Relaxed crystal structures

ScTi2PtN (I4/mcm), relaxed in r2SCAN+rVV10:
{"group": "I4/mcm", "cell": {"a": 5.712, "c": 8.786}, "sites": [["Sc", "4a", 0, 0, 0.25], ["Ti", "8h", 0.1876, 0.6876, 0], ["Pt", "4b", 0, 0.5, 0.25], ["N", "4c", 0, 0, 0]]}

ScTiNCl2 (P3m1), relaxed in r2SCAN+rVV10:
{"group": "P3m1", "cell": {"a": 3.263, "c": 8.67}, "sites": [["N", "1a", 0, 0, 0], ["Sc", "1b", "1/3", "2/3", 0.1364], ["Cl", "1c", "2/3", "1/3", 0.3346], ["Ti", "1c", "2/3", "1/3", 0.8811], ["Cl", "1b", "1/3", "2/3", 0.6921]]}

Sc2OCl2 (P-3m1), relaxed in r2SCAN+rVV10:
{"group": "P-3m1", "cell": {"a": 3.363, "c": 8.677}, "sites": [["O", "1a", 0, 0, 0], ["Sc", "2d", "1/3", "2/3", 0.1304], ["Cl", "2d", "2/3", "1/3", 0.3219]]}

Sc2OCl2 (R-3m), relaxed in r2SCAN+rVV10:
{"group": "R-3m", "cell": {"a": 3.495, "c": 53.894}, "sites": [["Cl", "6c", 0, 0, 0.0532], ["Sc", "6c", 0, 0, 0.3566], ["Cl", "6c", 0, 0, 0.4437], ["Sc", "6c", 0, 0, 0.1418], ["O", "6c", 0, 0, 0.1816]]}

Sc2SCl2 (P-3m1), relaxed in PBEsol:
{"group": "P-3m1", "cell": {"a": 3.621, "c": 9.334}, "sites": [["S", "1a", 0, 0, 0], ["Sc", "2d", "1/3", "2/3", 0.1474], ["Cl", "2d", "2/3", "1/3", 0.314]]}

ScZrPCl2 (P3m1), relaxed in r2SCAN+rVV10:
{"group": "P3m1", "cell": {"a": 3.679, "c": 9.041}, "sites": [["P", "1a", 0, 0, 0], ["Sc", "1b", "1/3", "2/3", 0.1544], ["Cl", "1c", "2/3", "1/3", 0.3285], ["Zr", "1c", "2/3", "1/3", 0.8426], ["Cl", "1b", "1/3", "2/3", 0.6584]]}

YScSCl2 (P3m1), relaxed in r2SCAN+rVV10:
{"group": "P3m1", "cell": {"a": 3.766, "c": 9.052}, "sites": [["S", "1a", 0, 0, 0], ["Sc", "1b", "1/3", "2/3", 0.1447], ["Cl", "1c", "2/3", "1/3", 0.3142], ["Y", "1c", "2/3", "1/3", 0.8285], ["Cl", "1b", "1/3", "2/3", 0.6419]]}

Sc2SF2 (P-3m1), relaxed in PBEsol:
{"group": "P-3m1", "cell": {"a": 3.573, "c": 6.179}, "sites": [["S", "1a", 0, 0, 0], ["Sc", "2d", "1/3", "2/3", 0.2334], ["F", "2d", "2/3", "1/3", 0.3894]]}

Y3ScS2Cl4 (P3m1), relaxed in r2SCAN+rVV10:
{"group": "P3m1", "cell": {"a": 3.823, "c": 18.219}, "sites": [["S", "1a", 0, 0, 0], ["Sc", "1b", "1/3", "2/3", 0.0708], ["Cl", "1c", "2/3", "1/3", 0.1542], ["Cl", "1b", "1/3", "2/3", 0.3154], ["Y", "1c", "2/3", "1/3", 0.4068], ["S", "1a", 0, 0, 0.4892], ["Y", "1b", "1/3", "2/3", 0.5715], ["Cl", "1c", "2/3", "1/3", 0.6633], ["Cl", "1b", "1/3", "2/3", 0.8246], ["Y", "1c", "2/3", "1/3", 0.9164]]}

Lu3ScS2Cl4 (P3m1), relaxed in r2SCAN+rVV10:
{"group": "P3m1", "cell": {"a": 3.735, "c": 18.022}, "sites": [["S", "1a", 0, 0, 0], ["Sc", "1b", "1/3", "2/3", 0.0741], ["Cl", "1c", "2/3", "1/3", 0.1601], ["Cl", "1b", "1/3", "2/3", 0.3245], ["Lu", "1c", "2/3", "1/3", 0.4151], ["S", "1a", 0, 0, 0.4945], ["Lu", "1b", "1/3", "2/3", 0.5737], ["Cl", "1c", "2/3", "1/3", 0.6648], ["Cl", "1b", "1/3", "2/3", 0.8293], ["Lu", "1c", "2/3", "1/3", 0.9203]]}

Lu3ScS2Br4 (P3m1), relaxed in r2SCAN+rVV10:
{"group": "P3m1", "cell": {"a": 3.809, "c": 19.011}, "sites": [["S", "1a", 0, 0, 0], ["Sc", "1b", "1/3", "2/3", 0.0685], ["Br", "1c", "2/3", "1/3", 0.1588], ["Br", "1b", "1/3", "2/3", 0.3268], ["Lu", "1c", "2/3", "1/3", 0.4214], ["S", "1a", 0, 0, 0.4949], ["Lu", "1b", "1/3", "2/3", 0.5682], ["Br", "1c", "2/3", "1/3", 0.6632], ["Br", "1b", "1/3", "2/3", 0.8313], ["Lu", "1c", "2/3", "1/3", 0.9264]]}
